Crystal record: Mg3In2Se6 (R3)

Mg3In2Se6 was derived from Zn3In2Se6 (R3; itself a constructed crystal) by replacing Zn by Mg.

Our DFT code relaxed the cell in PBEsol, with our DFT code's soft PAW datasets, plane waves to 420 eV, Gaussian smearing of 0.02 eV. That geometry also served for G0W0@HSE06 (VASP). A copy was also relaxed with the machine-learned potential PET-OMat-S+D3(BJ).

Computing times, on virtual CPUs of a shared AMD EPYC server
Method | k-points | One run
PBEsol (our DFT code) | 5×5×5 | 81 s on 1 CPU
r2SCAN (our DFT code) | 5×5×5 | 61 s on 1 CPU
HSE06 (our DFT code) | 3×3×3 | 85 s on 2 CPUs
DD-RSH-CAM (our DFT code) | 3×3×3 | 80 s on 2 CPUs
G0W0@HSE06 (VASP) | 2×2×2 | not given
evGW0@r2SCAN (VASP) | 2×2×2 | not given
PET-OMat-S+D3(BJ) | n/a | under 1 s on 1 CPU
One run is the wall time to compute the 11-atom cell from scratch, at fixed geometry with those k-points, plus any analysis of its bands, orbitals and charges, which differs between methods. One run of DD-RSH-CAM (our DFT code) leaves out the run for its permittivity.

The G0W0@HSE06 gap is rough, as its basis and k-mesh aren't fully converged.

The crystal is trigonal, R3 (No. 146, hexagonal axes), with a = 7.225 Å, c = 20.134 Å. Its sites are Mg 9b (0.3514, 0.0205, 0.3316); Se 3a (0, 0, 0.2927), 3a (0, 0, 0.6272), 3a (0, 0, 0.9481), 9b (0.3577, 0.0234, 0.1269); In 3a (0, 0, 0.1619), 3a (0, 0, 0.4973). Mg has 4 Se at 2.48 to 2.61 Å; In has 4 Se at 2.60 to 2.63 Å.

Band gap (eV): PBEsol gives 1.00, G0W0@HSE06 gives 2.65
Formation energy (eV/atom): PBEsol gives −0.872, PET-OMat-S+D3(BJ) gives −0.883
Volume per atom (Å³): PBEsol gives 27.58, PET-OMat-S+D3(BJ) gives 27.36
Bulk modulus (GPa): PBEsol gives 30, PET-OMat-S+D3(BJ) gives 34

In PBEsol the gap is direct; the valence edge is mainly Se p; the conduction edge is mainly In s and Se p. The self-consistent evGW0@r2SCAN in the program VASP gives a band gap of 2.60 eV.

At 0 K, PBEsol finds no imaginary vibration at the zone centre.